Relaxed point defects in Mg2TeSe (R3m)

Each is one defect in a periodic cell, named by the atoms that it adds and removes. Nearby atoms may have rearranged, and its site needn't be the most stable one. Unless it was free, the lattice is the bulk crystal's, which may come from another functional.

N in place of one Se atom (Mg24NSe11Te12, charge +1), relaxed in r2SCAN+rVV10:
48
Lattice="-8.7358 2.5218 -7.1566 -2.1839 -8.8263 -7.1566 -10.9197 1.2609 7.1566" pbc="T T T"
N -9.996 -5.772 -12.346
Mg -10.578 -4.047 -11.316
Te -10.946 -3.914 -8.439
Te -15.41 -3.766 -8.276
Te -6.502 -3.759 -8.174
Te -4.354 -7.616 -8.071
Te -8.771 0.033 -8.072
Mg -13.183 -5.02 -7.294
Mg -8.726 -5.043 -7.271
Mg -10.977 -1.402 -7.318
Mg -4.354 -5.056 -7.098
Mg -15.288 -1.262 -7.142
Mg -6.554 -1.248 -7.098
Te -19.848 -3.894 -6.991
Mg -17.345 -5.12 -6.908
Mg -9.076 2.324 -6.632
Se -13.109 -5.129 -4.677
Se -8.667 -5.005 -4.67
Se -10.988 -1.415 -4.705
Se -4.229 -5.128 -4.562
Se -15.194 -1.209 -4.575
Se -6.559 -1.099 -4.561
Mg -10.853 -6.264 -4.406
Se -17.241 -5.009 -4.381
Se -19.508 -1.081 -4.385
Mg -6.611 1.688 -4.161
Mg -6.466 -6.3 -3.907
Mg -13.124 -2.67 -3.854
Mg -4.428 -2.556 -3.882
Mg -8.69 -2.451 -3.904
Mg -15.427 1.315 -3.852
Mg -17.358 -2.458 -3.797
Mg -15.208 -6.414 -3.698
Mg -11.804 0.751 -3.66
Te -6.679 1.297 -1.285
Te -13.087 -2.565 -1.067
Te -8.783 -2.638 -1.117
Te -4.404 -2.546 -1.109
Te -10.986 1.227 -1.122
Te -15.318 1.3 -1.065
Mg -4.517 0.016 -0.161
Mg -8.761 -0.08 -0.136
Mg -13.16 -0.03 0.028
Mg -10.925 -3.636 0.246
Se -8.811 0.04 2.483
Se -4.538 0.018 2.452
Se -13.146 -0.024 2.585
Mg -10.974 -1.14 3.456

N in place of one Se atom (Mg24NSe11Te12, charge +3), loosely relaxed in r2SCAN+rVV10:
48
Lattice="-8.7358 2.5218 -7.1566 -2.1839 -8.8263 -7.1566 -10.9197 1.2609 7.1566" pbc="T T T"
N -10.685 -6.436 -10.883
Mg -10.797 -4.255 -10.885
Te -10.165 -7.049 -8.956
Te -4.581 -7.372 -8.316
Te -6.573 -3.91 -8.247
Te -15.327 -3.778 -8.249
Te -11.09 -3.43 -8.213
Te -8.609 -0.067 -8.037
Mg -17.432 -5.108 -7.17
Mg -8.958 -4.715 -7.206
Mg -15.291 -1.306 -7.09
Mg -11.01 -0.987 -7.051
Mg -4.308 -4.948 -7.036
Mg -13.128 -4.735 -6.988
Se -8.715 -5.102 -4.71
Se -17.631 -5.105 -4.622
Se -6.481 -1.28 -4.613
Se -4.195 -5.136 -4.517
Se -13.117 -5.011 -4.475
Se -19.666 -1.442 -4.528
Se -15.234 -1.299 -4.55
Se -10.814 -1.096 -4.503
Mg -6.868 1.303 -4.535
Se -12.846 2.527 -4.435
Mg -15.389 -6.278 -3.96
Mg -8.691 -2.544 -3.967
Mg -10.885 -6.309 -3.919
Mg -6.459 -6.24 -3.883
Mg -17.427 -2.582 -3.878
Mg -10.439 1.429 -3.871
Mg -4.271 -2.58 -3.812
Mg -13.008 -2.442 -3.802
Mg -15.09 1.196 -3.83
Te -8.743 -2.704 -1.156
Te -10.854 -6.367 -1.121
Te -12.998 -2.557 -1.024
Te -4.512 -2.365 -1.044
Te -15.031 1.186 -1.038
Te -10.685 1.483 -0.965
Mg -17.257 -0.136 -0.009
Mg -10.901 -3.918 0.077
Mg -9.065 -0.499 0.24
Mg -13.087 -0.2 0.235
Mg -4.04 -0.107 0.245
Se -8.635 -0.101 2.662
Se -12.946 -0.037 2.736
Mg -10.832 -1.482 3.462
Mg -11.052 1.317 6.159

N in place of one Se atom (Mg24NSe11Te12, atomic moments summing to 0.3 μB), loosely relaxed in r2SCAN+rVV10:
48
Lattice="-8.7358 2.5218 -7.1566 -2.1839 -8.8263 -7.1566 -10.9197 1.2609 7.1566" pbc="T T T"
N -10.049 -5.805 -12.322
Mg -10.626 -4.087 -11.321
Te -10.956 -3.898 -8.426
Te -15.392 -3.787 -8.255
Te -6.525 -3.774 -8.161
Te -4.329 -7.648 -8.106
Te -8.784 0.071 -8.109
Mg -13.159 -5.051 -7.253
Mg -10.953 -1.387 -7.292
Mg -8.758 -5.056 -7.244
Mg -4.367 -5.098 -7.117
Te -19.93 -3.944 -7.083
Mg -6.596 -1.241 -7.12
Mg -17.417 -5.079 -6.943
Mg -9.238 2.226 -6.401
Se -10.976 -1.386 -4.689
Se -13.1 -5.084 -4.634
Se -4.257 -5.127 -4.571
Se -8.693 -5.017 -4.637
Se -15.25 -1.239 -4.588
Se -6.567 -1.129 -4.573
Se -17.284 -5.022 -4.409
Se -19.543 -1.11 -4.41
Mg -10.88 -6.282 -4.285
Mg -6.666 1.662 -4.164
Mg -6.484 -6.317 -3.898
Mg -4.416 -2.552 -3.895
Mg -8.716 -2.454 -3.897
Mg -11.172 1.118 -3.94
Mg -13.118 -2.573 -3.834
Mg -17.406 -2.484 -3.794
Mg -15.339 1.274 -3.834
Mg -15.223 -6.395 -3.728
Te -6.671 1.288 -1.27
Te -13.092 -2.583 -1.052
Te -8.792 -2.606 -1.098
Te -4.4 -2.541 -1.108
Te -10.986 1.225 -1.15
Te -15.332 1.298 -1.05
Mg -8.772 -0.042 -0.096
Mg -4.495 0.034 -0.136
Mg -6.562 -3.787 -0.001
Mg -13.156 -0.033 -0.025
Mg -10.921 -3.722 0.212
Se -13.135 -0.016 2.55
Se -8.771 0.023 2.523
Se -4.506 0.019 2.467
Mg -10.968 -1.161 3.427

N in place of one Se atom (Mg24NSe11Te12, charge +2, atomic moments summing to 0.6 μB), loosely relaxed in r2SCAN+rVV10:
48
Lattice="-8.7358 2.5218 -7.1566 -2.1839 -8.8263 -7.1566 -10.9197 1.2609 7.1566" pbc="T T T"
N -10.037 -5.797 -12.285
Mg -10.644 -4.028 -11.252
Te -10.944 -3.894 -8.415
Te -15.444 -3.749 -8.267
Te -6.509 -3.764 -8.175
Te -4.263 -7.613 -8.094
Te -8.719 0.111 -8.096
Mg -13.204 -5.006 -7.304
Mg -8.724 -5.038 -7.259
Mg -10.947 -1.369 -7.33
Mg -4.364 -5.051 -7.097
Mg -6.554 -1.26 -7.099
Mg -15.263 -1.246 -7.137
Mg -17.292 -5.221 -6.922
Te -19.873 -3.912 -6.8
Mg -9.234 2.229 -6.457
Se -13.113 -5.121 -4.697
Se -8.666 -5.003 -4.668
Se -10.953 -1.378 -4.723
Se -4.236 -5.138 -4.563
Se -15.161 -1.189 -4.58
Se -6.568 -1.1 -4.565
Mg -10.855 -6.266 -4.48
Se -17.282 -4.988 -4.398
Se -19.514 -1.126 -4.4
Mg -6.623 1.621 -4.094
Mg -6.479 -6.3 -3.9
Mg -13.088 -2.661 -3.907
Mg -4.427 -2.556 -3.902
Mg -8.694 -2.461 -3.899
Mg -15.401 1.343 -3.907
Mg -17.31 -2.428 -3.779
Mg -15.208 -6.413 -3.748
Mg -11.855 0.721 -3.617
Te -6.661 1.294 -1.258
Te -8.784 -2.673 -1.11
Te -13.117 -2.551 -1.116
Te -4.381 -2.53 -1.13
Te -10.963 1.239 -1.122
Te -15.321 1.265 -1.116
Mg -4.477 0.029 -0.174
Mg -8.757 -0.103 -0.145
Mg -13.146 -0.023 0.001
Mg -10.984 -3.542 0.233
Se -4.487 0.028 2.432
Se -8.809 0.033 2.462
Se -13.152 -0.027 2.557
Mg -10.975 -1.14 3.406

N in place of one Se atom (Mg48NSe23Te24, charge -1), relaxed in r2SCAN+rVV10:
96
Lattice="4.3679 -12.609 -7.1566 8.7358 -10.0872 7.1566 -10.9197 -11.3481 0" pbc="T T T"
Mg 4.362 -12.613 -6.651
Se -2.317 -23.955 -4.557
Se -4.439 -20.28 -4.563
Se 0.003 -20.141 -4.574
Se -2.183 -16.409 -4.584
Se 2.236 -16.274 -4.575
Se 6.501 -16.28 -4.572
Se 0.129 -12.626 -4.576
N 4.369 -12.609 -4.624
Se 2.255 -8.93 -4.577
Mg 2.672 -13.589 -4.004
Mg 6.06 -13.585 -3.992
Mg 4.37 -10.655 -3.994
Mg -0.105 -25.193 -3.85
Mg -2.207 -21.436 -3.858
Mg -4.372 -17.741 -3.856
Mg 0.067 -17.584 -3.861
Mg 4.366 -17.61 -3.864
Mg -2.083 -13.865 -3.864
Mg 0.035 -10.11 -3.869
Mg 2.176 -21.427 -3.843
Te 6.523 -13.854 -1.162
Te 2.224 -13.847 -1.176
Te 4.372 -10.117 -1.163
Te 2.185 -29.012 -1.063
Te -0.01 -25.217 -1.058
Te 4.365 -25.223 -1.068
Te -2.186 -21.438 -1.051
Te 6.577 -21.442 -1.065
Te -4.358 -17.663 -1.064
Te 4.365 -17.654 -1.054
Te 8.746 -17.657 -1.061
Te 0.015 -17.647 -1.065
Te -2.172 -13.867 -1.071
Te -0.003 -10.087 -1.062
Te -2.189 -6.288 -1.058
Te 2.187 -6.297 -1.058
Te 11.014 -21.495 -0.996
Te 2.187 -21.44 -1.049
Te -6.554 -13.869 -1.049
Te -4.396 -10.093 -1.04
Te 0 -2.415 -0.99
Mg 4.352 -30.31 0.041
Mg 2.176 -26.492 0.006
Mg 6.555 -26.487 0.005
Mg -0.007 -22.696 0.028
Mg 4.385 -22.698 0.006
Mg 8.777 -22.689 0.023
Mg 10.92 -18.955 0.023
Mg -2.169 -18.915 0.015
Mg 2.187 -18.914 0.028
Mg 6.554 -18.913 0.004
Mg -4.363 -15.131 -0.002
Mg 0.057 -15.098 -0.049
Mg 4.368 -15.101 -0.022
Mg 8.689 -15.11 -0.023
Mg 2.211 -11.36 -0.03
Mg 6.523 -11.365 -0.008
Mg -6.6 -11.34 0.046
Mg -2.19 -11.343 0.007
Mg -4.374 -7.559 0.015
Mg -0.002 -7.563 0.002
Mg 4.372 -7.612 -0.028
Mg -2.154 -3.756 0.024
Mg 2.151 -3.765 0.028
Se 0.013 -15.114 2.536
Se 2.178 -11.344 2.55
Se 2.195 -26.503 2.575
Se 0.017 -22.706 2.599
Se 4.413 -22.708 2.575
Se -2.18 -18.903 2.587
Se 2.168 -18.928 2.604
Se 6.559 -18.919 2.576
Se -4.384 -15.115 2.568
Se 4.367 -15.131 2.558
Se 8.752 -15.137 2.566
Se -2.23 -11.351 2.579
Se 6.556 -11.35 2.573
Se -0.004 -7.552 2.573
Se 4.375 -7.551 2.562
Mg 0.021 -27.827 3.3
Mg 2.214 -23.976 3.326
Mg 4.374 -20.183 3.327
Mg -2.185 -16.369 3.309
Mg 2.182 -16.391 3.315
Mg 6.559 -16.39 3.309
Mg -6.614 -16.335 3.296
Mg -0.017 -12.596 3.3
Mg 4.364 -12.607 3.311
Mg 2.188 -8.816 3.301
Mg -2.179 -23.955 3.374
Mg -4.359 -20.175 3.368
Mg -0.023 -20.19 3.392
Te 2.157 -16.41 6.101
Te 4.368 -12.613 6.096
Te -0.102 -20.237 6.178
